Relaxed structures: Fd-3m LuRh2(100) on Im-3m W(100)

2 cells of LuRh2(100) on 5 of W(100), with [010] along [02-1]; the film is strained by −4.4% and −4.4% in the plane and +5.3% along its normal. The learned potential PET-MAD placed the film on the substrate, for up to three pairs of terminations. DFT then relaxed up to 6 Å on each side of the interface, with the rest of the substrate held and the rest of the film rigid, and the same atoms of each slab alone.

The interface (14 Lu, 28 Rh and 40 W atoms), relaxed in r2SCAN+rVV10:
82
Lattice="3.1589 6.3177 0 -6.3177 3.1589 0 0 0 38.4" pbc="T T F"
W -1.573 1.579 6.69
W -4.732 4.738 6.69
W -1.573 4.738 6.69
W 1.586 4.738 6.69
W -1.573 7.897 6.69
W -6.315 3.159 8.085
W -3.156 3.159 8.085
W 0.002 3.159 8.085
W -3.156 6.318 8.085
W 0.002 6.318 8.085
W -1.579 1.58 9.736
W -4.738 4.738 9.736
W -1.579 4.738 9.736
W 1.58 4.738 9.736
W -1.579 7.897 9.736
W 0 0 11.279
W -3.159 3.159 11.279
W 0 3.159 11.279
W -3.159 6.318 11.279
W 0 6.318 11.279
W -1.579 1.579 12.87
W -4.738 4.736 12.862
W -1.576 4.733 12.868
W 1.586 4.738 12.874
W -1.58 7.893 12.873
W -3.162 3.161 14.445
W 0.007 3.158 14.449
W -3.16 6.32 14.445
W 0 0.007 14.463
W 0.009 6.319 14.461
W -1.59 1.607 16.021
W -1.552 4.725 16.006
W -1.6 7.876 16.042
W -4.745 4.735 16.073
W 1.618 4.755 16.055
W -3.238 3.135 17.566
W 0.032 3.18 17.573
W -3.086 6.251 17.564
W 0.054 6.33 17.563
W -0.067 0.063 17.721
Rh -1.58 4.663 18.941
Rh -1.605 1.763 18.999
Rh -1.625 7.945 19.04
Rh 1.686 4.486 19.082
Lu -4.633 4.809 19.845
Lu 0.024 6.292 20.595
Rh 2.937 6.192 20.728
Rh -2.932 6.814 21.244
Rh -2.008 4.345 21.34
Rh -1.292 2.063 21.491
Lu -4.098 2.448 22.154
Lu 0.819 3.831 22.245
Rh 0.366 1.115 23.169
Rh -3.604 5.093 23.174
Rh -1.237 5.945 23.176
Rh 1.192 6.584 23.183
Lu -1.638 3.11 24.19
Lu -3.18 7.835 24.165
Rh 1.155 2.689 25.116
Rh -4.372 3.48 25.115
Rh 0.367 5.059 25.115
Rh -0.424 7.427 25.116
Lu -0.82 0.717 26.088
Lu -2.399 5.455 26.088
Rh -2.791 2.695 27.069
Rh -0.428 3.478 27.068
Rh 1.947 4.274 27.069
Rh -2.007 8.216 27.068
Lu -4.767 4.666 27.985
Lu -0.029 6.245 27.985
Rh -1.214 1.89 29.031
Rh -2.001 4.279 29.032
Rh 2.737 5.859 29.032
Rh -2.793 6.628 29.031
Lu -3.983 2.295 29.805
Lu 0.755 3.875 29.805
Rh 0.411 1.133 30.929
Rh -3.63 5.036 30.931
Rh -1.168 5.871 30.929
Rh 1.108 6.615 30.931
Lu -1.612 3.077 31.733
Lu -3.191 7.815 31.733

The strained slab of Fd-3m LuRh2(100) alone (14 Lu and 28 Rh atoms), relaxed in r2SCAN+rVV10:
42
Lattice="3.1589 6.3177 0 -6.3177 3.1589 0 0 0 25.6" pbc="T T F"
Rh -2.78 2.707 6.657
Rh -0.386 3.502 6.659
Rh 1.958 4.287 6.657
Rh -1.965 8.239 6.659
Lu -4.745 4.682 7.361
Lu -0.006 6.262 7.361
Rh -1.191 1.907 8.525
Rh -1.978 4.293 8.534
Rh 2.76 5.873 8.533
Rh -2.77 6.645 8.525
Lu -3.958 2.312 9.372
Lu 0.78 3.891 9.372
Rh 0.401 1.136 10.411
Rh -3.596 5.064 10.387
Rh -1.179 5.874 10.412
Rh 1.143 6.643 10.388
Lu -1.589 3.102 11.344
Lu -3.168 7.84 11.344
Rh 1.181 2.709 12.355
Rh -4.346 3.5 12.354
Rh 0.392 5.079 12.354
Rh -0.398 7.447 12.355
Lu -0.794 0.737 13.327
Lu -2.373 5.475 13.327
Rh -2.766 2.715 14.308
Rh -0.402 3.498 14.307
Rh 1.972 4.294 14.308
Rh -1.981 8.236 14.307
Lu -4.742 4.686 15.223
Lu -0.003 6.265 15.223
Rh -1.188 1.91 16.27
Rh -1.975 4.3 16.271
Rh 2.763 5.879 16.271
Rh -2.768 6.648 16.27
Lu -3.957 2.315 17.044
Lu 0.781 3.895 17.044
Rh 0.437 1.153 18.168
Rh -3.605 5.056 18.17
Rh -1.143 5.891 18.168
Rh 1.134 6.635 18.17
Lu -1.586 3.097 18.972
Lu -3.166 7.835 18.972

The interface (14 Lu, 28 Rh and 40 W atoms), relaxed in r2SCAN+rVV10:
82
Lattice="3.1589 6.3177 0 -6.3177 3.1589 0 0 0 38.4" pbc="T T F"
W -1.573 1.579 6.617
W -4.732 4.738 6.617
W -1.573 4.738 6.617
W 1.586 4.738 6.617
W -1.573 7.897 6.617
W -6.315 3.159 8.012
W -3.156 3.159 8.012
W 0.002 3.159 8.012
W -3.156 6.318 8.012
W 0.002 6.318 8.012
W -1.579 1.58 9.663
W -4.738 4.738 9.663
W -1.579 4.738 9.663
W 1.58 4.738 9.663
W -1.579 7.897 9.663
W 0 0 11.206
W -3.159 3.159 11.206
W 0 3.159 11.206
W -3.159 6.318 11.206
W 0 6.318 11.206
W -1.576 1.565 12.801
W -4.731 4.727 12.8
W -1.57 4.73 12.795
W 1.587 4.726 12.801
W -1.573 7.893 12.801
W -3.149 3.14 14.378
W 0.007 3.141 14.375
W -3.152 6.3 14.379
W 0.007 6.306 14.366
W -3.148 9.458 14.4
W 1.602 4.681 15.937
W -1.583 1.52 16.01
W -4.714 4.71 15.961
W -1.553 4.736 15.996
W -1.567 7.906 15.964
W -0.054 3.082 17.523
W -3.075 3.167 17.525
W 0.045 6.239 17.5
W -3.142 6.33 17.506
W -3.165 9.422 17.615
Rh 1.552 4.639 18.845
Rh -4.735 4.734 18.831
Rh -1.415 7.827 18.881
Lu -1.642 1.522 19.737
Lu -1.588 4.829 19.693
Rh -3.003 9.246 20.538
Rh -3.525 3.43 20.837
Rh 0.746 5.384 21.13
Lu 1.167 2.676 21.326
Lu -1.05 7.346 21.762
Rh -1.332 3.216 22.237
Rh -1.171 0.76 22.665
Rh -2.754 5.269 22.706
Rh -3.535 7.813 22.729
Lu -4.753 3.531 23.599
Lu 0.083 5.015 23.719
Rh -2.799 1.696 24.442
Rh -0.381 2.26 24.629
Rh -4.311 6.242 24.612
Rh -1.924 6.986 24.613
Lu -2.32 4.306 25.556
Lu 2.419 5.885 25.556
Rh -4.294 2.33 26.529
Rh 0.444 3.909 26.529
Rh -5.083 4.7 26.528
Rh -0.345 6.279 26.528
Lu -1.555 1.927 27.499
Lu -3.135 6.666 27.499
Rh -5.881 3.119 28.48
Rh -3.509 3.906 28.495
Rh -1.143 4.698 28.48
Rh 1.23 5.485 28.495
Lu 0.788 2.707 29.366
Lu -0.791 7.445 29.366
Rh -1.164 0.758 30.399
Rh -1.932 3.081 30.39
Rh -2.744 5.497 30.399
Rh -3.511 7.819 30.39
Lu -4.776 3.482 31.346
Lu -0.037 5.062 31.346
Rh 1.411 2.914 31.912
Rh -0.168 7.652 31.912

The strained slab of Fd-3m LuRh2(100) alone (14 Lu and 28 Rh atoms), relaxed in r2SCAN+rVV10:
42
Lattice="3.1589 6.3177 0 -6.3177 3.1589 0 0 0 25.92" pbc="T T F"
Rh -4.859 4.311 6.631
Rh -0.663 7.515 6.631
Lu -1.184 1.174 7.238
Lu -2.763 5.911 7.238
Rh -0.735 3.964 8.219
Rh 1.531 4.704 8.196
Rh -3.147 3.148 8.254
Rh -2.375 8.677 8.256
Lu -5.136 5.125 9.178
Lu -0.396 6.697 9.178
Rh -1.544 2.362 10.115
Rh -2.344 4.743 10.118
Rh 2.324 6.299 10.108
Rh -3.194 7.076 10.109
Lu -4.346 2.752 11.066
Lu 0.395 4.332 11.121
Rh 0.008 1.536 12.059
Rh -3.95 5.492 12.056
Rh -1.591 6.335 12.06
Rh 0.771 7.12 12.055
Lu -1.974 3.544 13.024
Lu -3.553 8.282 13.024
Rh 0.79 3.148 13.997
Rh -4.737 3.938 13.996
Rh 0.001 5.518 13.996
Rh -0.789 7.886 13.997
Lu -1.209 1.166 14.967
Lu -2.789 5.904 14.967
Rh -0.797 3.936 15.949
Rh -2.376 8.675 15.949
Rh -3.163 3.144 15.963
Rh 1.576 4.723 15.963
Lu -5.183 5.104 16.835
Lu -0.445 6.683 16.835
Rh -1.586 2.319 17.858
Rh -2.398 4.735 17.867
Rh 2.34 6.314 17.867
Rh -3.165 7.057 17.858
Lu -4.43 2.72 18.814
Lu 0.309 4.3 18.814
Rh -4.56 5.311 19.381
Rh 0.178 6.89 19.381
